Relaxed structures from a DFT study of an adlayer of NO on Al/Co-terminated CoAl(110)

They can include metastable forms and reference structures, such as a clean host or a free molecule. Learned potentials proposed many of the starting structures, and made any amorphous part.

A slab (Al32Co32NO), relaxed in rev-vdW-DF2 with the first 32 atoms held:
66
Lattice="9.8332 0 0 -3.2777 9.2708 0 0 0 22.5" pbc="T T F"
Al 0 0 6
Co 2.458 0 6
Al 4.917 0 6
Co 7.375 0 6
Co -0.819 2.318 6
Al 1.639 2.318 6
Co 4.097 2.318 6
Al 6.555 2.318 6
Al -1.639 4.635 6
Co 0.819 4.635 6
Al 3.278 4.635 6
Co 5.736 4.635 6
Co -2.458 6.953 6
Al 0 6.953 6
Co 2.458 6.953 6
Al 4.917 6.953 6
Co 0.819 1.159 8.007
Al 3.278 1.159 8.007
Co 5.736 1.159 8.007
Al 8.194 1.159 8.007
Al 0 3.477 8.007
Co 2.458 3.477 8.007
Al 4.917 3.477 8.007
Co 7.375 3.477 8.007
Co -0.819 5.794 8.007
Al 1.639 5.794 8.007
Co 4.097 5.794 8.007
Al 6.555 5.794 8.007
Al -1.639 8.112 8.007
Co 0.819 8.112 8.007
Al 3.278 8.112 8.007
Co 5.736 8.112 8.007
Al 0 0 9.997
Co 2.448 0.004 10.008
Al 4.917 0 9.995
Co -0.812 2.309 10.008
Al 1.638 2.317 10.037
Co 4.083 2.317 10.004
Al 6.537 2.331 10.017
Al -1.639 4.635 9.995
Co 0.823 4.622 10.004
Al 3.278 4.636 10.017
Co 5.732 4.649 10.004
Al 0.019 6.94 10.017
Co 2.472 6.954 10.004
Al 4.917 6.954 10.037
Co 7.368 6.962 10.008
Co 4.108 9.267 10.008
Co 5.681 1.132 11.928
Co 7.383 3.537 11.928
Co -0.827 5.733 11.928
Co 0.874 8.139 11.928
Co 2.464 3.485 11.956
Co 4.091 5.786 11.956
Co 0.729 1.03 12.051
Al 8.055 1.257 12.07
Al 4.932 3.466 12.14
Al 1.624 5.805 12.14
Al -1.499 8.013 12.071
Co 5.827 8.24 12.05
Al 3.237 1.156 12.161
Al 0.011 3.437 12.161
Al 6.545 5.834 12.161
Al 3.319 8.115 12.161
N 9.832 0.001 13.368
O 9.83 0.002 14.578

A slab (Al32Co32NO), relaxed in rev-vdW-DF2 with the first 32 atoms held:
66
Lattice="9.8332 0 0 -3.2777 9.2708 0 0 0 22.5" pbc="T T F"
Al 0 0 6
Co 2.458 0 6
Al 4.917 0 6
Co 7.375 0 6
Co -0.819 2.318 6
Al 1.639 2.318 6
Co 4.097 2.318 6
Al 6.555 2.318 6
Al -1.639 4.635 6
Co 0.819 4.635 6
Al 3.278 4.635 6
Co 5.736 4.635 6
Co -2.458 6.953 6
Al 0 6.953 6
Co 2.458 6.953 6
Al 4.917 6.953 6
Co 0.819 1.159 8.007
Al 3.278 1.159 8.007
Co 5.736 1.159 8.007
Al 8.194 1.159 8.007
Al 0 3.477 8.007
Co 2.458 3.477 8.007
Al 4.917 3.477 8.007
Co 7.375 3.477 8.007
Co -0.819 5.794 8.007
Al 1.639 5.794 8.007
Co 4.097 5.794 8.007
Al 6.555 5.794 8.007
Al -1.639 8.112 8.007
Co 0.819 8.112 8.007
Al 3.278 8.112 8.007
Co 5.736 8.112 8.007
Co 2.45 0.014 10.034
Al 4.915 0 10.013
Co 7.371 0.002 9.995
Co -0.807 2.325 10.034
Al 1.639 2.31 9.984
Co 4.079 2.312 10.038
Al 6.556 2.323 10.006
Al -1.638 4.643 10.015
Co 0.833 4.613 10.043
Al 3.279 4.643 10.012
Co 5.736 4.645 9.993
Co -2.458 6.956 9.999
Al 0.002 6.955 10.011
Co 2.462 6.956 9.998
Al 4.916 6.957 10.019
Al 6.534 9.251 9.958
Co 0.805 1.104 11.939
Co 5.729 1.168 11.925
Co 7.372 3.489 11.935
Co -0.823 5.818 11.937
Co 4.099 5.798 11.936
Co 0.826 8.117 11.937
Co 5.76 8.154 11.921
Co 2.386 3.473 11.969
Al 8.154 1.179 12.124
Al 4.947 3.485 12.084
Al 1.628 5.83 12.123
Al 6.559 5.816 12.135
Al 3.288 8.125 12.136
Al -1.614 8.099 12.158
Al 3.351 1.107 12.308
Al -0.101 3.564 12.277
N 1.242 2.39 13.135
O 2.56 2.36 13.625

A slab (Al32Co32NO), relaxed in rev-vdW-DF2 with the first 32 atoms held:
66
Lattice="9.8332 0 0 -3.2777 9.2708 0 0 0 22.5" pbc="T T F"
Al 0 0 6
Co 2.458 0 6
Al 4.917 0 6
Co 7.375 0 6
Co -0.819 2.318 6
Al 1.639 2.318 6
Co 4.097 2.318 6
Al 6.555 2.318 6
Al -1.639 4.635 6
Co 0.819 4.635 6
Al 3.278 4.635 6
Co 5.736 4.635 6
Co -2.458 6.953 6
Al 0 6.953 6
Co 2.458 6.953 6
Al 4.917 6.953 6
Co 0.819 1.159 8.007
Al 3.278 1.159 8.007
Co 5.736 1.159 8.007
Al 8.194 1.159 8.007
Al 0 3.477 8.007
Co 2.458 3.477 8.007
Al 4.917 3.477 8.007
Co 7.375 3.477 8.007
Co -0.819 5.794 8.007
Al 1.639 5.794 8.007
Co 4.097 5.794 8.007
Al 6.555 5.794 8.007
Al -1.639 8.112 8.007
Co 0.819 8.112 8.007
Al 3.278 8.112 8.007
Co 5.736 8.112 8.007
Co 2.459 0 9.995
Co 7.372 0.001 9.993
Al 1.641 2.316 10.012
Co 4.099 2.316 9.993
Al 6.55 2.309 10.031
Co 8.984 2.339 10.029
Al -1.633 4.644 10.03
Co 0.818 4.637 9.993
Al 3.276 4.637 10.012
Co 5.767 4.614 10.031
Co -2.456 6.952 9.993
Al 0.002 6.957 10.016
Co 2.458 6.954 9.995
Al 4.914 6.955 10.012
Al -3.275 9.269 10.012
Al 1.636 9.267 10.016
Co 5.723 1.14 11.94
Co 0.82 1.158 11.93
Co 2.459 3.476 11.94
Co -0.806 5.813 11.94
Co 4.096 5.795 11.93
Co 0.82 8.111 11.948
Co 5.736 8.112 11.94
Al 8.219 1.104 12.085
Al 3.267 1.155 12.147
Al 0.06 3.472 12.085
Al 4.857 3.481 12.087
Al 1.649 5.797 12.148
Al 6.531 5.849 12.086
Al -1.639 8.124 12.148
Al 3.278 8.101 12.148
Co 7.376 3.476 12.189
N 7.379 3.475 13.827
O 7.383 3.475 14.993

A slab (Al32Co32N4O4), relaxed in rev-vdW-DF2 with the first 32 atoms held:
72
Lattice="9.8332 0 0 -3.2777 9.2708 0 0 0 22.5" pbc="T T F"
Al 0 0 6
Co 2.458 0 6
Al 4.917 0 6
Co 7.375 0 6
Co -0.819 2.318 6
Al 1.639 2.318 6
Co 4.097 2.318 6
Al 6.555 2.318 6
Al -1.639 4.635 6
Co 0.819 4.635 6
Al 3.278 4.635 6
Co 5.736 4.635 6
Co -2.458 6.953 6
Al 0 6.953 6
Co 2.458 6.953 6
Al 4.917 6.953 6
Co 0.819 1.159 8.007
Al 3.278 1.159 8.007
Co 5.736 1.159 8.007
Al 8.194 1.159 8.007
Al 0 3.477 8.007
Co 2.458 3.477 8.007
Al 4.917 3.477 8.007
Co 7.375 3.477 8.007
Co -0.819 5.794 8.007
Al 1.639 5.794 8.007
Co 4.097 5.794 8.007
Al 6.555 5.794 8.007
Al -1.639 8.112 8.007
Co 0.819 8.112 8.007
Al 3.278 8.112 8.007
Co 5.736 8.112 8.007
Al 4.901 0.011 9.964
Co -0.792 2.317 10.033
Al 1.668 2.309 10.036
Al 6.553 2.328 10.014
Al -1.624 4.632 9.973
Co 5.773 4.635 9.99
Al 3.295 4.66 9.987
Al 0.003 6.92 9.964
Co 7.376 6.941 10.005
Co 2.455 6.982 10.008
Al 4.901 6.951 9.998
Al 6.536 9.248 9.989
Co 4.072 9.268 10.047
Co 2.445 0.003 10.065
Co 4.093 2.327 10.086
Co 0.818 4.608 10.052
Co 4.098 5.809 11.917
Co 0.837 8.13 11.921
Co 5.716 1.065 11.972
Al 8.063 1.261 12.029
Co 2.651 3.569 11.988
Co 7.511 3.634 12.029
Co -0.855 5.661 12.023
Al -1.529 7.971 12.04
Co 5.764 8.142 12.04
Co 0.584 0.872 12.115
Al 0.111 3.371 12.1
Al 5.035 3.534 12.083
Al 1.661 5.837 12.059
Al 6.457 5.874 12.056
Al 3.291 1.133 12.285
Al 3.393 8.036 12.296
N 1.784 2.096 12.875
N 1.894 8.896 13.209
N -1.571 4.641 13.36
N 6.392 9.135 13.414
O 1.362 3.297 13.531
O 4.662 0.849 13.664
O -1.557 4.664 14.568
O 6.378 9.133 14.62

A slab (Al32Co32N4O4), relaxed in rev-vdW-DF2 with the first 32 atoms held:
72
Lattice="9.8332 0 0 -3.2777 9.2708 0 0 0 22.5" pbc="T T F"
Al 0 0 6
Co 2.458 0 6
Al 4.917 0 6
Co 7.375 0 6
Co -0.819 2.318 6
Al 1.639 2.318 6
Co 4.097 2.318 6
Al 6.555 2.318 6
Al -1.639 4.635 6
Co 0.819 4.635 6
Al 3.278 4.635 6
Co 5.736 4.635 6
Co -2.458 6.953 6
Al 0 6.953 6
Co 2.458 6.953 6
Al 4.917 6.953 6
Co 0.819 1.159 8.007
Al 3.278 1.159 8.007
Co 5.736 1.159 8.007
Al 8.194 1.159 8.007
Al 0 3.477 8.007
Co 2.458 3.477 8.007
Al 4.917 3.477 8.007
Co 7.375 3.477 8.007
Co -0.819 5.794 8.007
Al 1.639 5.794 8.007
Co 4.097 5.794 8.007
Al 6.555 5.794 8.007
Al -1.639 8.112 8.007
Co 0.819 8.112 8.007
Al 3.278 8.112 8.007
Co 5.736 8.112 8.007
Co 7.348 0.018 10.032
Co -0.82 2.337 10.043
Al 1.644 2.314 9.967
Al 6.567 2.333 10.002
Co 0.815 4.618 10.028
Al 3.299 4.627 9.986
Co 5.773 4.629 10.013
Al 8.19 4.626 10.016
Co -2.445 6.935 9.985
Al -0.004 6.94 9.973
Co 2.449 6.984 10.023
Al 4.914 6.961 9.98
Al 6.538 9.252 9.955
Co 2.491 0.003 10.066
Al 4.927 0.001 10.057
Co 4.084 2.286 10.076
Co 0.841 1.171 11.932
Co 4.146 5.818 11.9
Co 5.726 8.104 11.894
Co 5.901 1.242 11.989
Co 2.495 3.364 11.972
Al 4.9 3.544 12.023
Al 1.787 5.722 11.974
Co -0.775 5.82 11.98
Al -1.785 8.146 12.041
Al 8.284 1.112 12.074
Al -0.017 3.515 12.142
Al 6.551 5.855 12.096
Co 0.567 7.836 12.121
Co 7.392 3.498 12.199
Al 3.324 1.08 12.307
Al 3.394 8.052 12.253
N 1.839 8.983 12.856
N 1.797 2.05 13.206
N -0.125 6.728 13.398
O 4.728 0.888 13.577
O 1.262 3.305 13.589
N 7.342 3.469 13.84
O -0.126 6.694 14.606
O 7.34 3.463 15.004

A slab (Al32Co32N4O4), relaxed in rev-vdW-DF2 with the first 32 atoms held:
72
Lattice="9.8332 0 0 -3.2777 9.2708 0 0 0 22.5" pbc="T T F"
Al 0 0 6
Co 2.458 0 6
Al 4.917 0 6
Co 7.375 0 6
Co -0.819 2.318 6
Al 1.639 2.318 6
Co 4.097 2.318 6
Al 6.555 2.318 6
Al -1.639 4.635 6
Co 0.819 4.635 6
Al 3.278 4.635 6
Co 5.736 4.635 6
Co -2.458 6.953 6
Al 0 6.953 6
Co 2.458 6.953 6
Al 4.917 6.953 6
Co 0.819 1.159 8.007
Al 3.278 1.159 8.007
Co 5.736 1.159 8.007
Al 8.194 1.159 8.007
Al 0 3.477 8.007
Co 2.458 3.477 8.007
Al 4.917 3.477 8.007
Co 7.375 3.477 8.007
Co -0.819 5.794 8.007
Al 1.639 5.794 8.007
Co 4.097 5.794 8.007
Al 6.555 5.794 8.007
Al -1.639 8.112 8.007
Co 0.819 8.112 8.007
Al 3.278 8.112 8.007
Co 5.736 8.112 8.007
Co -0.787 2.322 10.002
Al 1.646 2.318 9.973
Al 6.572 2.338 9.989
Al -1.635 4.625 10.003
Co 0.809 4.615 10.035
Al 3.287 4.602 9.953
Co 5.748 4.664 10.003
Al -0.012 6.936 9.991
Co 7.356 6.934 10.031
Co 2.454 6.977 10.039
Al 4.906 6.961 9.962
Al 6.544 9.259 9.955
Co 2.498 0.009 10.052
Al 4.935 0.004 10.055
Co 7.361 0.004 10.081
Co 4.084 2.287 10.078
Co 0.821 1.189 11.924
Co 7.406 3.499 11.918
Co 4.124 5.811 11.906
Co 5.763 8.042 11.933
Co 5.918 1.232 11.992
Co 2.526 3.397 11.959
Al 4.986 3.518 12.044
Al 1.767 5.716 11.968
Co -0.763 5.813 12.04
Al -1.741 8.169 11.996
Al 8.277 1.216 12.086
Co 0.588 7.856 12.13
Al 3.338 1.097 12.286
Al -0.066 3.521 12.279
Al 6.688 5.721 12.288
Al 3.338 8.081 12.309
N 1.826 9.009 12.921
N 1.836 2.039 13.171
N 5.194 6.603 13.166
N -0.104 6.78 13.416
O 4.723 0.946 13.573
O 1.353 3.29 13.602
O 4.733 7.849 13.645
O -0.105 6.765 14.621

A slab (Al32Co32N4O4), relaxed in rev-vdW-DF2 with the first 32 atoms held:
72
Lattice="9.8332 0 0 -3.2777 9.2708 0 0 0 22.5" pbc="T T F"
Al 0 0 6
Co 2.458 0 6
Al 4.917 0 6
Co 7.375 0 6
Co -0.819 2.318 6
Al 1.639 2.318 6
Co 4.097 2.318 6
Al 6.555 2.318 6
Al -1.639 4.635 6
Co 0.819 4.635 6
Al 3.278 4.635 6
Co 5.736 4.635 6
Co -2.458 6.953 6
Al 0 6.953 6
Co 2.458 6.953 6
Al 4.917 6.953 6
Co 0.819 1.159 8.007
Al 3.278 1.159 8.007
Co 5.736 1.159 8.007
Al 8.194 1.159 8.007
Al 0 3.477 8.007
Co 2.458 3.477 8.007
Al 4.917 3.477 8.007
Co 7.375 3.477 8.007
Co -0.819 5.794 8.007
Al 1.639 5.794 8.007
Co 4.097 5.794 8.007
Al 6.555 5.794 8.007
Al -1.639 8.112 8.007
Co 0.819 8.112 8.007
Al 3.278 8.112 8.007
Co 5.736 8.112 8.007
Al 0 0 9.986
Co 2.458 0 10.03
Al 4.917 0 9.986
Co 7.375 0 10.03
Co -0.819 2.317 10.03
Al 1.639 2.318 10.012
Co 4.097 2.317 10.03
Al 6.555 2.318 10.011
Al -1.639 4.636 9.986
Co 0.82 4.635 10.03
Al 3.278 4.635 9.986
Co 5.736 4.635 10.03
Co -2.458 6.953 10.03
Al 0 6.953 10.012
Co 2.458 6.953 10.03
Al 4.917 6.953 10.012
Co 0.71 1.004 12.056
Co 5.627 1.004 12.056
Al 3.122 1.269 12.063
Al 8.039 1.269 12.063
Al 0.156 3.366 12.063
Al 5.073 3.366 12.063
Co 2.568 3.631 12.056
Co 7.484 3.631 12.056
Co -0.928 5.639 12.056
Co 3.988 5.639 12.056
Al 1.484 5.904 12.063
Al 6.4 5.904 12.063
Al -1.482 8.002 12.062
Al 3.434 8.001 12.063
Co 0.929 8.266 12.056
Co 5.846 8.266 12.056
N 4.918 0 13.403
N -1.639 4.635 13.403
N 3.278 4.635 13.403
N -3.277 9.27 13.403
O 0 -0.001 14.608
O 4.919 -0.001 14.609
O -1.638 4.635 14.609
O 3.277 4.635 14.609

A slab (Al32Co32N6O6), relaxed in rev-vdW-DF2 with the first 32 atoms held:
76
Lattice="9.8332 0 0 -3.2777 9.2708 0 0 0 22.5" pbc="T T F"
Al 0 0 6
Co 2.458 0 6
Al 4.917 0 6
Co 7.375 0 6
Co -0.819 2.318 6
Al 1.639 2.318 6
Co 4.097 2.318 6
Al 6.555 2.318 6
Al -1.639 4.635 6
Co 0.819 4.635 6
Al 3.278 4.635 6
Co 5.736 4.635 6
Co -2.458 6.953 6
Al 0 6.953 6
Co 2.458 6.953 6
Al 4.917 6.953 6
Co 0.819 1.159 8.007
Al 3.278 1.159 8.007
Co 5.736 1.159 8.007
Al 8.194 1.159 8.007
Al 0 3.477 8.007
Co 2.458 3.477 8.007
Al 4.917 3.477 8.007
Co 7.375 3.477 8.007
Co -0.819 5.794 8.007
Al 1.639 5.794 8.007
Co 4.097 5.794 8.007
Al 6.555 5.794 8.007
Al -1.639 8.112 8.007
Co 0.819 8.112 8.007
Al 3.278 8.112 8.007
Co 5.736 8.112 8.007
Al 4.913 0.002 10.025
Co 7.359 0.002 10.022
Al 1.654 2.31 10.038
Al 6.56 2.337 9.982
Co 0.811 4.598 10.021
Al 3.303 4.633 9.977
Al 8.199 4.618 10.001
Co 5.757 4.652 10.044
Al 0.007 6.934 9.964
Al 4.914 6.946 9.999
Co 7.371 6.934 9.966
Co 2.487 6.971 10.047
Al 6.544 9.263 9.966
Co 2.481 0.021 10.077
Co -0.798 2.337 10.054
Co 4.078 2.301 10.064
Al 1.725 5.719 11.904
Al -1.667 8.039 11.92
Co 5.827 1.21 11.958
Al 8.118 1.21 11.976
Co 2.627 3.521 11.987
Al 4.963 3.482 11.977
Co -0.764 5.797 11.979
Al 6.613 5.852 12.007
Co 5.764 8.139 11.992
Co 0.59 0.881 12.128
Al 0.037 3.468 12.123
Co 0.632 7.815 12.141
Al 3.356 8.132 12.096
Co 7.409 3.532 12.218
Co 4.144 5.822 12.217
Al 3.312 1.086 12.255
N 1.789 2.062 12.904
N 1.866 8.934 12.97
N -0.035 6.678 13.398
N 6.332 9.14 13.406
O 1.346 3.261 13.531
O 4.714 0.875 13.564
N 7.378 3.582 13.861
N 4.154 5.79 13.861
O -0.007 6.602 14.605
O 6.282 9.136 14.615
O 7.387 3.647 15.024
O 4.179 5.795 15.024

A slab (Al32Co32N6O6), relaxed in rev-vdW-DF2 with the first 32 atoms held:
76
Lattice="9.8332 0 0 -3.2777 9.2708 0 0 0 22.5" pbc="T T F"
Al 0 0 6
Co 2.458 0 6
Al 4.917 0 6
Co 7.375 0 6
Co -0.819 2.318 6
Al 1.639 2.318 6
Co 4.097 2.318 6
Al 6.555 2.318 6
Al -1.639 4.635 6
Co 0.819 4.635 6
Al 3.278 4.635 6
Co 5.736 4.635 6
Co -2.458 6.953 6
Al 0 6.953 6
Co 2.458 6.953 6
Al 4.917 6.953 6
Co 0.819 1.159 8.007
Al 3.278 1.159 8.007
Co 5.736 1.159 8.007
Al 8.194 1.159 8.007
Al 0 3.477 8.007
Co 2.458 3.477 8.007
Al 4.917 3.477 8.007
Co 7.375 3.477 8.007
Co -0.819 5.794 8.007
Al 1.639 5.794 8.007
Co 4.097 5.794 8.007
Al 6.555 5.794 8.007
Al -1.639 8.112 8.007
Co 0.819 8.112 8.007
Al 3.278 8.112 8.007
Co 5.736 8.112 8.007
Al 4.918 0.003 10.037
Co 7.363 0.015 10.042
Co -0.784 2.328 10.031
Al 1.673 2.299 10.027
Al 6.564 2.337 9.992
Al -1.623 4.633 9.972
Co 0.805 4.591 10.045
Al 3.308 4.633 9.981
Co 5.744 4.659 10.014
Al -0.003 6.917 9.968
Co 7.365 6.932 9.976
Al 4.894 6.958 9.992
Al 6.542 9.268 9.964
Co 2.485 0.002 10.086
Co 4.091 2.307 10.077
Co 2.468 6.968 10.057
Al 1.717 5.696 11.912
Al -1.684 8.022 11.925
Co 5.837 1.221 11.991
Al 8.109 1.292 12.043
Co 2.68 3.522 11.992
Al 5.052 3.49 12.031
Co 7.501 3.638 12.028
Al 6.509 5.879 11.971
Co 5.758 8.154 11.988
Co 0.585 0.879 12.117
Al 0.122 3.356 12.103
Co 0.591 7.76 12.139
Al 3.369 8.142 12.096
Al 3.326 1.077 12.231
Co -0.842 5.682 12.187
Co 4.117 5.825 12.234
N 1.817 2.057 12.875
N 1.845 8.924 12.902
N 8.08 4.544 13.438
N 6.361 9.127 13.406
O 1.391 3.247 13.544
N 0.041 6.732 13.478
O 4.681 0.82 13.567
N 4.065 5.78 13.877
O 8.052 4.577 14.64
O 6.331 9.115 14.614
O 0.114 6.674 14.678
O 4.057 5.77 15.04

A slab (Al32Co32N8O8), relaxed in rev-vdW-DF2 with the first 32 atoms held:
80
Lattice="9.8332 0 0 -3.2777 9.2708 0 0 0 22.5" pbc="T T F"
Al 0 0 6
Co 2.458 0 6
Al 4.917 0 6
Co 7.375 0 6
Co -0.819 2.318 6
Al 1.639 2.318 6
Co 4.097 2.318 6
Al 6.555 2.318 6
Al -1.639 4.635 6
Co 0.819 4.635 6
Al 3.278 4.635 6
Co 5.736 4.635 6
Co -2.458 6.953 6
Al 0 6.953 6
Co 2.458 6.953 6
Al 4.917 6.953 6
Co 0.819 1.159 8.007
Al 3.278 1.159 8.007
Co 5.736 1.159 8.007
Al 8.194 1.159 8.007
Al 0 3.477 8.007
Co 2.458 3.477 8.007
Al 4.917 3.477 8.007
Co 7.375 3.477 8.007
Co -0.819 5.794 8.007
Al 1.639 5.794 8.007
Co 4.097 5.794 8.007
Al 6.555 5.794 8.007
Al -1.639 8.112 8.007
Co 0.819 8.112 8.007
Al 3.278 8.112 8.007
Co 5.736 8.112 8.007
Al 4.918 0.001 9.995
Al 1.64 2.336 10
Co 4.099 2.317 10.017
Al 6.564 2.316 10.002
Al -1.634 4.628 10.002
Al 3.272 4.642 9.992
Co 5.729 4.64 10.01
Co -2.457 6.952 10.017
Al -0.001 6.952 9.995
Co 2.455 6.955 10.03
Al 4.908 6.957 9.992
Co -0.806 9.261 10.001
Al 6.539 9.264 10
Co 7.377 0.014 10.059
Co -0.821 2.319 10.057
Co 0.807 4.628 10.059
Co 0.904 1.099 11.91
Al 3.257 1.163 11.945
Al 4.904 3.477 11.926
Al 6.55 5.806 11.926
Al -1.65 8.129 11.945
Al 1.63 5.803 11.951
Al 3.267 8.116 11.951
Al 8.195 1.16 12.076
Al -0.002 3.474 12.076
Co 7.264 3.555 12.084
Co 5.707 1.139 12.156
Co 2.53 3.556 12.159
Co -0.811 5.827 12.156
Co 4.079 5.805 12.161
Co 5.684 8.018 12.158
Co 0.828 8.105 12.153
N -0.246 1.911 13.218
N 7.259 3.556 13.734
O 0.73 1.222 13.84
N 5.737 1.169 13.81
N 2.456 3.361 13.799
N -0.83 5.785 13.81
N 4.101 5.79 13.816
N 0.817 8.111 13.81
N 5.844 8.151 13.798
O 7.234 3.571 14.903
O 5.747 1.156 14.981
O 2.526 3.358 14.965
O -0.814 5.776 14.981
O 4.117 5.779 14.987
O 0.829 8.098 14.981
O 5.87 8.085 14.964

A slab (Al32Co32N8O8), relaxed in rev-vdW-DF2 with the first 32 atoms held:
80
Lattice="9.8332 0 0 -3.2777 9.2708 0 0 0 22.5" pbc="T T F"
Al 0 0 6
Co 2.458 0 6
Al 4.917 0 6
Co 7.375 0 6
Co -0.819 2.318 6
Al 1.639 2.318 6
Co 4.097 2.318 6
Al 6.555 2.318 6
Al -1.639 4.635 6
Co 0.819 4.635 6
Al 3.278 4.635 6
Co 5.736 4.635 6
Co -2.458 6.953 6
Al 0 6.953 6
Co 2.458 6.953 6
Al 4.917 6.953 6
Co 0.819 1.159 8.007
Al 3.278 1.159 8.007
Co 5.736 1.159 8.007
Al 8.194 1.159 8.007
Al 0 3.477 8.007
Co 2.458 3.477 8.007
Al 4.917 3.477 8.007
Co 7.375 3.477 8.007
Co -0.819 5.794 8.007
Al 1.639 5.794 8.007
Co 4.097 5.794 8.007
Al 6.555 5.794 8.007
Al -1.639 8.112 8.007
Co 0.819 8.112 8.007
Al 3.278 8.112 8.007
Co 5.736 8.112 8.007
Al 4.91 0.004 9.985
Co 7.362 0.006 10.008
Co -0.806 2.334 10.048
Al 1.631 2.322 10.006
Co 4.114 2.304 9.979
Al 6.55 2.323 9.989
Co 0.828 4.642 10.045
Al 3.275 4.64 10.012
Co 5.736 4.641 10.044
Al 8.18 4.622 9.991
Al 0.006 6.975 9.993
Al 4.92 6.955 9.991
Co 7.363 6.961 10.02
Co -0.831 9.268 10.048
Al 6.552 9.265 9.989
Co 2.444 6.933 10.057
Co -0.834 5.802 11.831
Al 8.183 1.182 11.929
Al 3.251 8.116 11.931
Al 3.267 1.209 11.955
Co 2.503 3.431 11.969
Al 4.863 3.466 11.959
Al 6.553 5.79 12.047
Co 0.791 1.098 12.128
Co 5.74 1.156 12.138
Co 7.299 3.389 12.148
Al -0.042 3.522 12.098
Co 4.161 5.832 12.13
Al 1.588 5.851 12.137
Al -1.648 8.107 12.061
Co 0.858 8.234 12.137
Co 5.612 8.198 12.085
N -1.933 6.558 13.206
N 1.45 3.939 13.303
N 5.615 8.21 13.737
N 5.769 1.129 13.793
N 0.908 1.189 13.769
N 7.412 3.56 13.79
N 4.187 5.687 13.774
O -0.934 5.851 13.767
N 0.733 8.052 13.775
O 1.572 5.172 13.863
O 0.988 1.192 14.932
O 4.325 5.607 14.927
O 0.751 8.045 14.939
O 5.611 8.219 14.906
O 5.799 1.109 14.962
O 7.401 3.52 14.955

A slab (Al32Co32N8O8), relaxed in rev-vdW-DF2 with the first 32 atoms held:
80
Lattice="9.8332 0 0 -3.2777 9.2708 0 0 0 22.5" pbc="T T F"
Al 0 0 6
Co 2.458 0 6
Al 4.917 0 6
Co 7.375 0 6
Co -0.819 2.318 6
Al 1.639 2.318 6
Co 4.097 2.318 6
Al 6.555 2.318 6
Al -1.639 4.635 6
Co 0.819 4.635 6
Al 3.278 4.635 6
Co 5.736 4.635 6
Co -2.458 6.953 6
Al 0 6.953 6
Co 2.458 6.953 6
Al 4.917 6.953 6
Co 0.819 1.159 8.007
Al 3.278 1.159 8.007
Co 5.736 1.159 8.007
Al 8.194 1.159 8.007
Al 0 3.477 8.007
Co 2.458 3.477 8.007
Al 4.917 3.477 8.007
Co 7.375 3.477 8.007
Co -0.819 5.794 8.007
Al 1.639 5.794 8.007
Co 4.097 5.794 8.007
Al 6.555 5.794 8.007
Al -1.639 8.112 8.007
Co 0.819 8.112 8.007
Al 3.278 8.112 8.007
Co 5.736 8.112 8.007
Al 4.908 0.002 10.002
Co 7.373 0.001 10.016
Al 1.655 2.325 10
Al 6.555 2.316 9.995
Co 9.001 2.327 10.001
Al -1.638 4.636 9.996
Co 0.818 4.637 10.016
Al 3.286 4.632 9.992
Co 5.74 4.633 10.03
Co 2.466 6.948 10.01
Al 4.923 6.947 9.992
Al -0.005 6.96 10.002
Al 6.555 9.253 10
Co 4.095 2.304 10.059
Co -2.446 6.96 10.059
Co -0.818 9.27 10.056
Co 0.738 1.216 11.909
Al 8.216 1.152 11.946
Al 0.013 3.458 11.946
Al 1.641 5.781 11.926
Al 3.292 8.113 11.926
Al 4.928 3.473 11.952
Al 6.562 5.784 11.952
Al 3.277 1.155 12.076
Co 0.934 8.032 12.085
Al -1.635 8.114 12.075
Co 5.762 1.18 12.155
Co 7.368 3.48 12.154
Co 2.51 3.57 12.159
Co -0.833 5.761 12.156
Co 4.112 5.783 12.161
Co 5.666 8.031 12.159
N 1.886 0.404 13.219
N 0.945 8.022 13.734
O 0.909 1.095 13.841
N 5.731 1.148 13.809
N 2.369 3.426 13.8
N 7.386 3.467 13.811
N -0.816 5.804 13.809
N 4.082 5.804 13.817
N 5.754 8.212 13.8
O 0.981 7.996 14.904
O 5.721 1.157 14.98
O 2.362 3.481 14.966
O 7.38 3.471 14.982
O -0.833 5.811 14.98
O 4.061 5.819 14.988
O 5.699 8.2 14.966

A slab (Al32Co32N8O8), relaxed in rev-vdW-DF2 with the first 32 atoms held:
80
Lattice="9.8332 0 0 -3.2777 9.2708 0 0 0 22.5" pbc="T T F"
Al 0 0 6
Co 2.458 0 6
Al 4.917 0 6
Co 7.375 0 6
Co -0.819 2.318 6
Al 1.639 2.318 6
Co 4.097 2.318 6
Al 6.555 2.318 6
Al -1.639 4.635 6
Co 0.819 4.635 6
Al 3.278 4.635 6
Co 5.736 4.635 6
Co -2.458 6.953 6
Al 0 6.953 6
Co 2.458 6.953 6
Al 4.917 6.953 6
Co 0.819 1.159 8.007
Al 3.278 1.159 8.007
Co 5.736 1.159 8.007
Al 8.194 1.159 8.007
Al 0 3.477 8.007
Co 2.458 3.477 8.007
Al 4.917 3.477 8.007
Co 7.375 3.477 8.007
Co -0.819 5.794 8.007
Al 1.639 5.794 8.007
Co 4.097 5.794 8.007
Al 6.555 5.794 8.007
Al -1.639 8.112 8.007
Co 0.819 8.112 8.007
Al 3.278 8.112 8.007
Co 5.736 8.112 8.007
Al 4.908 0.002 10.002
Co 7.373 0.001 10.017
Al 1.655 2.325 10
Al 6.554 2.316 9.995
Co 9 2.327 10.001
Al -1.638 4.637 9.995
Co 0.818 4.637 10.016
Al 3.286 4.632 9.992
Co 5.74 4.633 10.03
Co 2.466 6.948 10.01
Al 4.922 6.947 9.992
Al -0.005 6.96 10.002
Al 6.554 9.253 10
Co 2.46 -0.001 10.057
Co 4.094 2.304 10.059
Co -2.446 6.961 10.059
Co 0.737 1.218 11.91
Al 8.215 1.154 11.945
Al 0.012 3.459 11.945
Al 1.643 5.782 11.926
Al 3.29 8.112 11.926
Al 4.927 3.472 11.952
Al 6.563 5.786 11.952
Al 3.276 1.156 12.076
Co 0.931 8.032 12.084
Al -1.637 8.114 12.076
Co 5.763 1.18 12.156
Co 7.368 3.482 12.153
Co 2.509 3.571 12.159
Co -0.83 5.762 12.155
Co 4.114 5.782 12.16
Co 5.664 8.033 12.159
N 1.885 0.405 13.219
N 0.939 8.027 13.734
O 0.91 1.096 13.842
N 5.734 1.148 13.81
N 2.356 3.435 13.799
N 7.386 3.469 13.81
N -0.808 5.8 13.809
N 4.092 5.798 13.816
N 5.741 8.222 13.799
O 0.968 8.006 14.903
O 5.725 1.159 14.981
O 2.337 3.499 14.965
O 7.379 3.474 14.981
O -0.82 5.804 14.98
O 4.078 5.809 14.987
O 5.676 8.219 14.965
